Relaxed point defects in Cd2ZnO3 (Imm2)

Each is one defect in a periodic cell, named by the atoms that it adds and removes. Nearby atoms may have rearranged, and its site needn't be the most stable one. Unless it was free, the lattice is the bulk crystal's, which may come from another functional.

O in place of one Zn atom (Cd18O28Zn8, charge -1, atomic moments summing to 0.9 μB), loosely relaxed in r2SCAN:
54
Lattice="-10.2615 0 0 -5.1307 -5.2068 -7.3862 -5.1307 -5.2068 7.3862" pbc="T T T"
O -10.226 -5.407 -6.349
O -7.005 -5.418 -6.316
O -13.399 -5.499 -6.219
Cd -10.269 -3.636 -5.061
Cd -10.272 -6.962 -4.782
Cd -6.864 -6.9 -4.787
Cd -13.596 -6.967 -4.699
O -12.037 -3.74 -3.766
O -8.489 -3.695 -3.749
O -5.134 -3.657 -3.715
O -8.558 -6.875 -3.402
O -15.388 -6.833 -3.45
O -11.895 -6.933 -3.315
Cd -15.387 -8.722 -2.355
Zn -11.939 -5.191 -2.439
Zn -8.539 -5.181 -2.445
Zn -5.122 -5.157 -2.444
Cd -8.635 -8.749 -2.188
Cd -11.807 -8.837 -2.105
O -10.367 -1.753 -1.512
O -13.665 -5.164 -1.394
O -6.822 -5.167 -1.376
O -10.229 -4.904 -1.39
O -6.861 -1.644 -1.263
O -3.455 -1.639 -1.284
O -17.058 -8.807 -0.959
O -13.698 -8.799 -0.976
O -10.183 -8.39 -0.774
Cd -13.694 -6.854 0.028
Cd -6.832 -3.435 0
Cd -3.425 -3.433 -0.024
Zn -6.793 -0.121 -0.005
Zn -3.438 -0.121 -0.027
Cd -6.863 -6.859 0.052
Cd -10.259 -6.495 0.146
Cd -10.231 -3.272 0.121
O -15.394 -6.805 1.445
O -8.518 -3.57 1.387
O -5.116 -3.584 1.357
O -11.984 -3.538 1.356
O -8.509 -6.763 1.509
O -12.024 -6.723 1.468
Cd -18.932 -8.876 2.113
Cd -11.894 -8.815 2.142
Zn -5.137 -5.163 2.521
Zn -12.017 -5.088 2.537
Zn -8.53 -5.121 2.562
O -10.273 -5.122 3.527
O -13.702 -5.085 3.603
O -6.821 -5.081 3.587
Cd -7.091 -7.029 4.523
Cd -13.556 -7.008 4.615
Cd -10.305 -6.973 4.728
O -15.595 -5.667 6.385

Cd in place of one O atom (Cd19O26Zn9, charge +2), loosely relaxed in r2SCAN:
54
Lattice="-10.2615 0 0 -5.1307 -5.2068 -7.3862 -5.1307 -5.2068 7.3862" pbc="T T T"
Zn -15.384 -5.21 -7.276
Zn -11.979 -5.205 -7.276
Zn -8.541 -5.208 -7.28
O -10.255 -5.224 -6.286
O -6.832 -5.184 -6.258
O -13.681 -5.198 -6.242
Cd -13.721 -6.925 -4.88
Cd -10.281 -6.94 -4.919
Cd -6.831 -6.905 -4.892
Cd -10.275 -3.524 -4.911
Cd -6.82 -3.471 -4.888
Cd -3.455 -3.482 -4.877
O -11.987 -6.84 -3.552
O -8.559 -6.838 -3.563
O -11.986 -3.576 -3.55
O -8.545 -3.567 -3.563
O -15.407 -6.896 -3.476
O -5.139 -3.511 -3.461
Zn -11.996 -5.21 -2.474
Zn -8.537 -5.205 -2.493
Cd -11.978 -8.677 -2.379
Cd -8.543 -8.669 -2.38
Zn -15.396 -5.213 -2.45
Cd -11.975 -1.751 -2.369
Cd -8.566 -1.746 -2.378
O -10.256 -5.201 -1.467
O -13.676 -5.221 -1.391
O -6.853 -5.218 -1.4
O -17.077 -8.848 -1.068
O -13.71 -8.847 -1.076
O -6.84 -1.572 -1.054
O -3.445 -1.572 -1.065
O -10.256 -8.834 -1.033
O -10.261 -1.586 -1.019
Cd -17.062 -6.955 -0.074
Cd -13.701 -6.961 -0.058
Cd -10.245 -6.906 -0.132
Cd -10.273 -3.517 -0.103
Cd -6.839 -3.475 -0.089
Cd -3.48 -3.472 -0.084
O -15.389 -6.804 1.363
O -11.884 -6.702 1.395
O -8.608 -6.703 1.413
O -8.614 -3.685 1.403
O -5.161 -3.653 1.352
O -11.951 -3.634 1.356
Zn -7.68 -5.178 2.147
Zn -12.732 -5.159 2.173
Zn -15.361 -5.231 2.513
Cd -10.206 -5.301 2.612
O -13.803 -5.206 3.678
O -6.661 -5.215 3.688
Cd -10.268 -3.688 4.903
Cd -10.28 -6.751 4.963

Cd in place of one O atom (Cd19O26Zn9, charge +4), loosely relaxed in r2SCAN:
54
Lattice="-10.2615 0 0 -5.1307 -5.2068 -7.3862 -5.1307 -5.2068 7.3862" pbc="T T T"
Zn -15.383 -5.213 -7.28
Zn -11.961 -5.21 -7.28
Zn -8.547 -5.212 -7.278
O -13.668 -5.203 -6.294
O -10.252 -5.215 -6.3
O -6.831 -5.217 -6.295
Cd -13.675 -6.891 -4.921
Cd -10.275 -6.907 -4.903
Cd -6.866 -6.911 -4.928
Cd -13.661 -3.509 -4.93
Cd -10.265 -3.523 -4.912
Cd -6.857 -3.529 -4.93
O -15.399 -6.837 -3.572
O -8.543 -6.834 -3.555
O -11.977 -3.586 -3.554
O -8.537 -3.586 -3.56
O -5.124 -3.579 -3.584
O -11.989 -6.832 -3.547
Zn -15.381 -5.209 -2.457
Zn -11.989 -5.209 -2.474
Zn -8.519 -5.212 -2.482
Cd -11.966 -8.664 -2.395
Cd -8.559 -8.658 -2.389
Cd -11.993 -1.76 -2.396
Cd -8.587 -1.772 -2.391
Cd -15.394 -8.467 -2.224
Cd -5.142 -1.957 -2.227
O -13.674 -5.213 -1.385
O -10.244 -5.214 -1.434
O -6.823 -5.206 -1.391
O -10.258 -8.875 -1.059
O -6.869 -1.573 -1.054
O -10.281 -1.543 -1.059
O -17.119 -8.819 -1.03
O -13.662 -8.83 -1.041
O -3.418 -1.597 -1.029
Cd -10.257 -6.977 -0.205
Cd -10.291 -3.446 -0.215
Cd -13.667 -6.924 -0.013
Cd -6.842 -6.907 -0.007
Cd -13.692 -3.511 -0.004
Cd -6.864 -3.487 -0.033
O -15.377 -6.788 1.37
O -11.848 -6.702 1.448
O -11.864 -3.729 1.448
O -8.668 -3.697 1.431
O -5.155 -3.63 1.366
O -8.645 -6.677 1.451
Cd -10.248 -5.205 2.129
Zn -12.817 -5.224 2.222
Zn -7.681 -5.162 2.195
Zn -15.384 -5.212 2.522
O -13.844 -5.208 3.722
O -6.668 -5.211 3.709

Cd in place of one O atom (Cd19O26Zn9, charge +3, atomic moments summing to 0.7 μB), relaxed in r2SCAN:
54
Lattice="-10.2615 0 0 -5.1307 -5.2068 -7.3862 -5.1307 -5.2068 7.3862" pbc="T T T"
Zn -15.387 -5.21 -7.28
Zn -11.968 -5.209 -7.281
Zn -8.541 -5.213 -7.281
O -13.67 -5.204 -6.274
O -10.252 -5.219 -6.297
O -6.833 -5.213 -6.275
Cd -13.701 -6.907 -4.903
Cd -10.275 -6.92 -4.911
Cd -6.844 -6.919 -4.907
Cd -13.692 -3.5 -4.909
Cd -10.267 -3.52 -4.916
Cd -6.835 -3.51 -4.909
O -11.99 -6.84 -3.555
O -8.548 -6.843 -3.561
O -11.981 -3.583 -3.561
O -8.541 -3.58 -3.565
O -15.401 -6.867 -3.512
O -5.129 -3.538 -3.516
Zn -11.992 -5.212 -2.482
Zn -8.527 -5.213 -2.492
Cd -11.952 -8.669 -2.384
Cd -8.569 -8.664 -2.377
Zn -15.388 -5.205 -2.444
Cd -11.97 -1.762 -2.384
Cd -8.586 -1.765 -2.383
O -10.251 -5.213 -1.469
O -13.671 -5.214 -1.386
O -6.839 -5.208 -1.392
O -17.092 -8.839 -1.062
O -13.685 -8.847 -1.072
O -6.838 -1.559 -1.081
O -3.437 -1.579 -1.065
O -10.258 -8.829 -1.016
O -10.271 -1.581 -1.02
Cd -13.683 -6.951 -0.052
Cd -10.255 -6.908 -0.126
Cd -10.278 -3.51 -0.14
Cd -6.845 -3.463 -0.072
Cd -17.086 -6.937 -0.049
Cd -3.443 -3.48 -0.049
O -5.151 -3.633 1.347
O -15.38 -6.796 1.352
O -11.869 -6.707 1.438
O -8.632 -6.689 1.443
O -11.884 -3.712 1.432
O -8.647 -3.696 1.426
Zn -12.806 -5.215 2.19
Zn -7.689 -5.178 2.171
Zn -15.385 -5.217 2.5
Cd -10.248 -5.199 2.501
O -13.846 -5.208 3.701
O -6.664 -5.213 3.696
Cd -10.264 -6.879 4.988
Cd -10.261 -3.523 4.996

Zn in place of one O atom (Cd18O26Zn10, charge +2), relaxed in r2SCAN:
54
Lattice="-10.2615 0 0 -5.1307 -5.2068 -7.3862 -5.1307 -5.2068 7.3862" pbc="T T T"
O -10.282 -5.241 -6.369
O -6.875 -5.214 -6.384
O -13.698 -5.11 -6.347
Cd -13.678 -6.842 -4.992
Cd -6.805 -3.532 -4.959
Cd -10.282 -6.9 -4.917
Cd -6.849 -6.866 -4.924
Cd -10.356 -3.558 -4.937
O -8.544 -3.615 -3.656
O -15.368 -6.809 -3.588
O -12.006 -6.801 -3.577
O -8.556 -6.816 -3.572
O -12.135 -3.568 -3.49
Zn -11.81 -5.285 -2.459
Zn -8.528 -5.203 -2.489
Zn -3.566 -3.489 -2.448
Zn -15.48 -5.49 -2.264
O -10.199 -5.165 -1.422
O -6.862 -5.172 -1.391
O -13.692 -5.145 -1.381
O -10.308 -8.792 -1.151
O -3.463 -1.846 -1.229
O -6.87 -1.561 -1.181
O -13.727 -8.884 -1.128
O -17.133 -8.77 -1.145
O -10.217 -1.588 -1.09
Cd -10.301 -6.899 -0.072
Zn -17.122 -10.376 -0.031
Zn -10.269 -10.375 -0.009
Cd -13.715 -7.028 0.026
Cd -6.913 -6.926 0.009
Cd -10.245 -3.489 -0.013
Cd -6.886 -3.425 -0.039
Zn -3.473 -0.107 -0.04
Cd -13.697 -3.531 0.321
O -11.986 -6.837 1.344
O -8.62 -6.765 1.33
O -15.437 -6.86 1.354
O -11.887 -3.575 1.411
O -5.252 -3.598 1.397
O -8.552 -3.541 1.354
Cd -8.845 -8.634 2.367
Zn -8.582 -5.158 2.435
Zn -11.995 -5.218 2.461
Zn -5.184 -5.241 2.453
O -13.716 -5.213 3.446
O -10.281 -5.191 3.464
O -6.886 -5.175 3.465
Cd -10.483 -6.925 4.704
Cd -13.72 -6.919 4.84
Cd -6.717 -6.719 4.922
Cd -13.723 -3.535 4.877
Cd -10.305 -3.54 4.879
Cd -6.9 -3.491 4.884

Zn in place of one O atom (Cd18O26Zn10, charge +4), loosely relaxed in r2SCAN:
54
Lattice="-10.2615 0 0 -5.1307 -5.2068 -7.3862 -5.1307 -5.2068 7.3862" pbc="T T T"
O -6.871 -5.272 -6.424
O -13.714 -5.226 -6.364
O -10.283 -5.221 -6.366
Cd -10.307 -6.895 -4.918
Cd -6.877 -6.883 -4.923
Cd -10.318 -3.524 -4.948
O -8.579 -6.855 -3.582
O -12.055 -6.823 -3.618
O -15.385 -6.709 -3.626
O -8.547 -3.634 -3.646
O -12.17 -3.554 -3.519
Zn -11.814 -5.339 -2.51
Zn -8.552 -5.243 -2.516
Zn -15.469 -5.52 -2.2
Zn -13.55 -3.363 -2.222
O -10.231 -5.197 -1.472
O -6.878 -5.164 -1.444
O -13.737 -5.082 -1.413
O -13.766 -8.844 -1.15
O -10.32 -8.845 -1.15
O -3.412 -1.79 -1.17
O -17.136 -8.82 -1.141
O -10.182 -1.65 -1.081
O -6.901 -1.634 -1.07
Cd -10.313 -6.931 -0.113
Cd -6.928 -6.912 -0.062
Zn -17.14 -10.409 0.003
Cd -13.752 -6.969 -0.011
Cd -10.3 -3.556 -0.037
Cd -6.929 -3.523 0.007
Zn -3.465 -0.011 -0.002
Cd -13.715 -3.558 0.467
O -15.476 -6.852 1.322
O -11.997 -6.81 1.294
O -8.643 -6.76 1.305
O -8.618 -3.605 1.325
O -11.876 -3.609 1.449
O -5.296 -3.611 1.433
Cd -18.665 -8.665 2.119
Cd -12.214 -8.733 2.187
Zn -8.592 -5.177 2.43
Cd -8.587 -1.742 2.371
Zn -15.446 -5.263 2.468
Zn -11.982 -5.262 2.491
O -13.715 -5.265 3.449
O -6.907 -5.167 3.448
O -10.264 -5.183 3.482
Cd -10.334 -3.413 4.835
Cd -13.667 -6.952 4.858
Cd -6.59 -6.6 4.927
Cd -13.74 -3.57 4.867
Cd -6.908 -3.48 4.885
Cd -10.38 -6.45 5.117
Zn -15.4 -5.221 7.362

Zn in place of one O atom (Cd18O26Zn10, charge +3, atomic moments summing to 0.7 μB), relaxed in r2SCAN:
54
Lattice="-10.2615 0 0 -5.1307 -5.2068 -7.3862 -5.1307 -5.2068 7.3862" pbc="T T T"
O -6.878 -5.25 -6.414
O -10.272 -5.213 -6.365
O -13.709 -5.154 -6.346
Cd -10.293 -6.893 -4.925
Cd -6.872 -6.885 -4.933
Cd -10.345 -3.531 -4.931
O -15.381 -6.75 -3.619
O -12.025 -6.799 -3.595
O -8.568 -6.844 -3.578
O -8.548 -3.63 -3.639
O -12.148 -3.547 -3.488
Zn -11.837 -5.294 -2.471
Zn -8.545 -5.236 -2.499
Zn -3.544 -3.406 -2.427
Zn -15.473 -5.496 -2.242
O -10.221 -5.183 -1.449
O -6.869 -5.179 -1.417
O -13.712 -5.094 -1.414
O -13.741 -8.854 -1.158
O -17.131 -8.799 -1.158
O -10.313 -8.825 -1.156
O -3.429 -1.825 -1.201
O -10.191 -1.624 -1.065
O -6.908 -1.597 -1.06
Cd -10.299 -6.921 -0.106
Zn -17.13 -10.363 0.012
Zn -10.267 -10.399 -0.015
Cd -13.733 -6.988 -0.014
Cd -6.914 -6.934 -0.029
Cd -10.264 -3.533 -0.013
Cd -6.894 -3.505 0.009
Zn -3.467 -0.047 -0.038
Cd -13.694 -3.551 0.351
O -15.446 -6.857 1.328
O -11.988 -6.829 1.301
O -8.626 -6.76 1.306
O -11.885 -3.602 1.431
O -8.579 -3.578 1.357
O -5.243 -3.61 1.424
Cd -12.114 -8.735 2.279
Cd -8.629 -8.637 2.273
Zn -8.571 -5.178 2.44
Cd -8.559 -1.687 2.381
Zn -15.43 -5.263 2.467
Zn -11.986 -5.253 2.466
O -13.7 -5.265 3.457
O -10.268 -5.187 3.467
O -6.88 -5.191 3.463
Cd -10.316 -3.461 4.842
Cd -13.686 -6.946 4.874
Cd -6.655 -6.688 4.943
Cd -13.733 -3.563 4.862
Cd -6.893 -3.487 4.865
Cd -10.435 -6.626 4.985
